Relaxed surfaces of Gd2ICl5 (Amm2)

Miller indices refer to the conventional cell with roughly a = 8.6 Å, b = 4.0 Å, c = 13.3 Å. A slab's termination, or an adsorbate's site, needn't be the most stable one. Unless it was free, the lattice is the bulk crystal's, which may come from another functional.

A (001) slab (10 Cl, 4 Gd and 2 I atoms, net moment 28 μB), relaxed in r2SCAN with the first 6 atoms held:
16
Lattice="3.9417 0 0 0 8.634 0 0 0 26.5673" pbc="T T F"
Cl 0 1.564 11.303
Cl 0 7.07 11.303
Cl 1.971 4.317 12.144
I 1.971 0 14.423
Cl 0 2.771 15.714
Cl 0 5.863 15.714
I 0 0 7.669
Cl 1.971 2.773 8.983
Cl 1.971 5.861 8.983
Gd 1.971 0 10.004
Gd 0 4.317 10.298
Gd 0 0 16.75
Gd 1.971 4.317 17.023
Cl 1.971 1.558 18.05
Cl 1.971 7.076 18.05
Cl 0 4.317 18.864

A (010) slab (30 Cl, 12 Gd and 6 I atoms, net moment 84 μB), relaxed in r2SCAN with the first 16 atoms held:
48
Lattice="8.634 0 0 0 13.4658 0 0 0 25.2343" pbc="T T F"
Cl 1.564 2.218 11.632
Cl 7.07 2.218 11.632
Gd 4.317 3.228 11.632
I 0 5.831 11.632
Cl 4.317 8.11 11.632
Gd 0 10.229 11.632
Cl 2.771 11.273 11.632
Cl 5.863 11.273 11.632
Cl 4.317 1.377 13.603
Gd 0 3.496 13.603
Cl 2.771 4.54 13.603
Cl 5.863 4.54 13.603
Cl 1.564 8.951 13.603
Cl 7.07 8.951 13.603
Gd 4.317 9.961 13.603
I 0 12.564 13.603
Cl 2.549 10.029 7.203
Cl 6.085 10.029 7.203
I 0 6.388 7.298
Cl 1.82 3.151 7.424
Cl 6.814 3.151 7.424
Cl 4.317 6.95 7.841
Gd 0 9.35 7.895
Gd 4.317 4.159 8.022
I 0 12.139 9.193
Gd 4.317 9.321 9.278
Cl 4.317 1.827 9.366
Gd 0 3.751 9.493
Cl 2.726 4.872 10.023
Cl 5.908 4.872 10.023
Cl 1.596 8.63 9.96
Cl 7.038 8.63 9.96
Cl 2.726 11.605 15.211
Cl 5.908 11.605 15.211
Cl 1.596 1.897 15.275
Cl 7.038 1.897 15.275
Gd 0 10.484 15.741
Cl 4.317 8.559 15.869
Gd 4.317 2.588 15.956
I 0 5.406 16.041
Gd 4.317 10.892 17.213
Gd 0 2.617 17.339
Cl 4.317 0.217 17.393
Cl 1.82 9.884 17.81
Cl 6.814 9.884 17.81
I 0 13.121 17.936
Cl 2.549 3.296 18.031
Cl 6.085 3.296 18.031

A (104) slab (20 Cl, 8 Gd and 4 I atoms, net moment 56 μB), relaxed in r2SCAN with the first 16 atoms held:
32
Lattice="3.9417 0 0 1.9709 18.5341 0 0 0 30.5077" pbc="T T F"
Cl 3.942 11.151 13.035
Gd 3.942 14.112 13.002
Cl 1.971 0.37 13.408
Cl 1.971 16.033 13.624
I 1.971 5.219 13.963
Cl 3.942 8.269 14.159
Gd 1.971 10.187 14.82
Cl 1.971 13.119 14.761
Gd 3.942 6.068 16.138
Cl 3.942 3.107 16.172
Cl 3.942 10.86 16.545
Cl 1.971 7.989 16.761
I 3.942 15.709 17.099
Cl 3.942 0.225 17.296
Cl 1.971 5.074 17.897
Gd 1.971 2.143 17.956
I 3.942 3.077 7.703
Cl 1.971 0.723 9.886
Gd 1.971 3.633 10.002
Cl 3.942 5.513 10.329
I 1.971 13.278 10.822
Cl 3.942 16.352 11.015
Cl 3.942 2.608 11.736
Gd 1.971 18.257 11.682
Cl 1.971 13.585 19.319
Gd 1.971 16.564 19.259
Cl 3.942 2.813 19.67
Cl 3.942 18.486 19.91
Cl 1.971 10.771 20.902
Cl 3.942 15.597 21.042
Gd 3.942 12.694 21.125
Cl 1.971 13.379 22.886

A (103) slab (30 Cl, 12 Gd and 6 I atoms, net moment 84 μB), relaxed in r2SCAN with the first 24 atoms held:
48
Lattice="3.9417 0 0 0 29.1931 0 0 0 31.2799" pbc="T T F"
Cl 0 9.681 13.531
Cl 1.971 1.746 13.633
Cl 1.971 14.567 13.608
I 1.971 6.627 13.664
Gd 1.971 26.131 13.744
Gd 1.971 11.658 13.982
Cl 1.971 23.191 14.096
Cl 0 28.108 14.156
Cl 1.971 20.447 15.522
Cl 0 12.512 15.625
Cl 0 25.333 15.599
Gd 0 7.704 15.736
I 0 17.394 15.655
Gd 0 22.424 15.973
Cl 0 4.765 16.087
Cl 1.971 9.682 16.148
Cl 0 2.02 17.514
Cl 1.971 6.906 17.591
Cl 1.971 23.279 17.616
I 1.971 28.16 17.646
Gd 1.971 18.471 17.727
Gd 1.971 3.998 17.965
Cl 1.971 15.531 18.078
Cl 0 20.448 18.139
I 0 3.814 7.662
I 1.971 14.448 9.567
Gd 1.971 4.617 9.887
Cl 0 6.521 10.009
Cl 1.971 1.714 10.092
Cl 1.971 28.143 11.529
Cl 0 3.789 11.724
I 0 25.067 11.666
Gd 0 15.334 11.758
Cl 1.971 17.243 11.826
Gd 0 0.916 11.987
Cl 0 12.425 12.079
Cl 0 4.845 19.597
Cl 0 17.699 19.6
Gd 0 0.04 19.704
Cl 1.971 12.877 19.913
Gd 0 14.814 19.96
Cl 1.971 2.02 20.146
Cl 0 26.272 20.053
Cl 1.971 15.658 21.648
Cl 1.971 28.446 21.572
Cl 0 23.617 21.889
Gd 1.971 25.553 21.93
Cl 0 26.403 23.618
